Relaxed surfaces of Zr2TcCo (Fm-3m)

Miller indices refer to the conventional cell with roughly a = 6.5 Å. A slab's termination, or an adsorbate's site, needn't be the most stable one. Unless it was free, the lattice is the bulk crystal's, which may come from another functional.

A (100) slab (8 Co, 8 Tc and 16 Zr atoms, net moment 0.8 μB), relaxed in RPBE:
32
Lattice="6.5264 0 0 0 6.5264 0 0 0 28.0601" pbc="T T F"
Tc 0 3.263 7.841
Co 3.263 3.263 7.87
Zr 1.618 1.674 9.132
Zr 4.908 1.674 9.132
Zr 1.618 4.853 9.132
Zr 4.908 4.853 9.132
Tc 0 0 10.748
Co 3.263 0 10.778
Co 0 3.263 10.764
Tc 3.263 3.263 10.777
Zr 1.633 1.623 12.394
Zr 4.894 1.623 12.394
Zr 1.633 4.903 12.394
Zr 4.894 4.903 12.394
Tc 3.263 0 14.043
Tc 0 3.263 14.017
Co 3.263 3.263 14.007
Co 0 0 14.053
Zr 1.631 1.64 15.666
Zr 4.896 1.64 15.666
Zr 1.631 4.887 15.666
Zr 4.896 4.887 15.666
Tc 0 0 17.283
Co 3.263 0 17.296
Co 0 3.263 17.282
Tc 3.263 3.263 17.312
Zr 1.645 1.589 18.928
Zr 4.881 1.589 18.928
Zr 1.645 4.937 18.928
Zr 4.881 4.937 18.928
Co 0 0 20.19
Tc 3.263 0 20.219

A (100) slab with C added as an adsorbate (1 C, 8 Co, 8 Tc and 16 Zr atoms, net moment 0.5 μB), relaxed in RPBE with the first 22 atoms held:
33
Lattice="6.5264 0 0 0 6.5264 0 0 0 28.0601" pbc="T T F"
Tc 0 3.263 6.591
Co 3.263 3.263 6.62
Zr 1.618 1.674 7.882
Zr 4.908 1.674 7.882
Zr 1.618 4.853 7.882
Zr 4.908 4.853 7.882
Tc 0 0 9.498
Co 3.263 0 9.528
Co 0 3.263 9.514
Tc 3.263 3.263 9.527
Zr 1.633 1.623 11.144
Zr 4.894 1.623 11.144
Zr 1.633 4.903 11.144
Zr 4.894 4.903 11.144
Co 0 0 12.803
Tc 3.263 0 12.793
Tc 0 3.263 12.767
Co 3.263 3.263 12.757
Zr 1.631 1.64 14.416
Zr 4.896 1.64 14.416
Zr 1.631 4.887 14.416
Zr 4.896 4.887 14.416
Co 0 3.263 15.912
Tc 0 0 15.997
Co 3.263 0 16.025
Tc 3.263 3.263 16.002
Zr 1.613 1.637 17.705
Zr 4.913 1.637 17.705
Zr 1.613 4.889 17.705
Zr 4.913 4.89 17.705
C 6.526 3.263 17.968
Co 0 0 18.936
Tc 3.263 0 19.027

A (100) slab with O added as an adsorbate (8 Co, 1 O, 8 Tc and 16 Zr atoms, net moment 0.6 μB), relaxed in RPBE with the first 22 atoms held:
33
Lattice="6.5264 0 0 0 6.5264 0 0 0 28.0601" pbc="T T F"
Tc 0 3.263 6.591
Co 3.263 3.263 6.62
Zr 1.618 1.674 7.882
Zr 4.908 1.674 7.882
Zr 1.618 4.853 7.882
Zr 4.908 4.853 7.882
Tc 0 0 9.498
Co 3.263 0 9.528
Co 0 3.263 9.514
Tc 3.263 3.263 9.527
Zr 1.633 1.623 11.144
Zr 4.894 1.623 11.144
Zr 1.633 4.903 11.144
Zr 4.894 4.903 11.144
Co 0 0 12.803
Tc 3.263 0 12.793
Tc 0 3.263 12.767
Co 3.263 3.263 12.757
Zr 1.631 1.64 14.416
Zr 4.896 1.64 14.416
Zr 1.631 4.887 14.416
Zr 4.896 4.887 14.416
Co -0.001 3.263 15.913
Tc 0 0 16.022
Tc 3.263 3.263 16.037
Co 3.263 0 16.054
Zr 1.621 1.614 17.697
Zr 4.905 1.614 17.697
Zr 1.621 4.912 17.697
Zr 4.905 4.913 17.697
O -0.001 3.263 18.035
Co 0.002 0 18.945
Tc 3.263 0 19.012
